Relaxed crystal structures

Al5C3N (P63/mmc), relaxed in PBE:
{"group": "P6_3/mmc", "cell": {"a": 3.347, "c": 20.972}, "sites": [["Al", "2c", "1/3", "2/3", 0.25], ["Al", "4e", 0, 0, 0.1536], ["Al", "4f", "1/3", "2/3", 0.0478], ["C", "2a", 0, 0, 0], ["C", "4f", "1/3", "2/3", 0.1399], ["N", "2b", 0, 0, 0.25]]}

Ti2CN (R-3m), relaxed in PBE:
{"group": "R-3m", "cell": {"a": 3.03, "c": 14.888}, "sites": [["Ti", "6c", 0, 0, 0.2507], ["C", "3a", 0, 0, 0], ["N", "3b", 0, 0, 0.5]]}

BeCN2 (I-42d), relaxed in PBE:
{"group": "I-42d", "cell": {"a": 7.827, "c": 5.055}, "sites": [["Be", "8d", 0.9493, 0.25, 0.125], ["C", "8d", 0.4353, 0.25, 0.125], ["N", "16e", 0.0728, 0.1958, 0.8526]]}

BeB2CN4 (I-4), relaxed in PBE:
{"group": "I-4", "cell": {"a": 3.637, "c": 7.315}, "sites": [["B", "2a", 0, 0, 0], ["C", "2b", 0, 0, 0.5], ["B", "2c", 0, 0.5, 0.25], ["Be", "2d", 0, 0.5, 0.75], ["N", "8g", 0.2485, 0.2715, 0.1184]]}

Be4BO4N (R3m), relaxed in PBE:
{"group": "R3m", "cell": {"a": 2.662, "c": 33.076}, "sites": [["N", "3a", 0, 0, 0], ["B", "3a", 0, 0, 0.6793], ["O", "3a", 0, 0, 0.7286], ["Be", "3a", 0, 0, 0.4124], ["O", "3a", 0, 0, 0.4619], ["Be", "3a", 0, 0, 0.8128], ["O", "3a", 0, 0, 0.8623], ["Be", "3a", 0, 0, 0.5464], ["O", "3a", 0, 0, 0.596], ["Be", "3a", 0, 0, 0.9469]]}

Be4BO4N (R3m), relaxed in PBE:
{"group": "R3m", "cell": {"a": 2.664, "c": 66.002}, "sites": [["N", "3a", 0, 0, 0], ["B", "3a", 0, 0, 0.3398], ["N", "3a", 0, 0, 0.3656], ["B", "3a", 0, 0, 0.7054], ["O", "3a", 0, 0, 0.7299], ["Be", "3a", 0, 0, 0.4051], ["O", "3a", 0, 0, 0.4299], ["Be", "3a", 0, 0, 0.772], ["O", "3a", 0, 0, 0.7968], ["Be", "3a", 0, 0, 0.4723], ["O", "3a", 0, 0, 0.4971], ["Be", "3a", 0, 0, 0.8392], ["O", "3a", 0, 0, 0.864], ["Be", "3a", 0, 0, 0.5395], ["O", "3a", 0, 0, 0.5643], ["Be", "3a", 0, 0, 0.9064], ["O", "3a", 0, 0, 0.9312], ["Be", "3a", 0, 0, 0.6066], ["O", "3a", 0, 0, 0.6314], ["Be", "3a", 0, 0, 0.9735]]}

Be4BO4N (Cmc21), relaxed in PBE:
{"group": "Cmc2_1", "cell": {"a": 2.661, "b": 23.381, "c": 4.357}, "sites": [["B", "4a", 0, 0.2643, 0.005], ["N", "4a", 0, 0.2623, 0.3676], ["Be", "4a", 0, 0.4661, 0.018], ["O", "4a", 0, 0.4671, 0.396], ["Be", "4a", 0, 0.6692, 0.0085], ["O", "4a", 0, 0.67, 0.3967], ["Be", "4a", 0, 0.8648, 0.0194], ["O", "4a", 0, 0.8663, 0.3955], ["Be", "4a", 0, 0.0673, 0.0175], ["O", "4a", 0, 0.0684, 0.396]]}

BeCN2 (Pna21), relaxed in PBE:
{"group": "Pna2_1", "cell": {"a": 4.412, "b": 5.307, "c": 4.254}, "sites": [["Be", "4a", 0.086, 0.6251, 0.992], ["C", "4a", 0.0678, 0.125, -0.0071], ["N", "4a", 0.0586, 0.103, 0.3476], ["N", "4a", 0.108, 0.6478, 0.3909]]}

V2CN (R-3m), relaxed in PBE:
{"group": "R-3m", "cell": {"a": 2.93, "c": 14.347}, "sites": [["V", "6c", 0, 0, 0.2557], ["C", "3a", 0, 0, 0], ["N", "3b", 0, 0, 0.5]]}

BeP2N4 (Fd-3m), relaxed in PBE:
{"group": "Fd-3m", "origin": 2, "cell": {"a": 7.562}, "sites": [["Be", "8a", 0.125, 0.125, 0.125], ["P", "16d", 0.5, 0.5, 0.5], ["N", "32e", 0.2595, 0.2595, 0.2595]]}
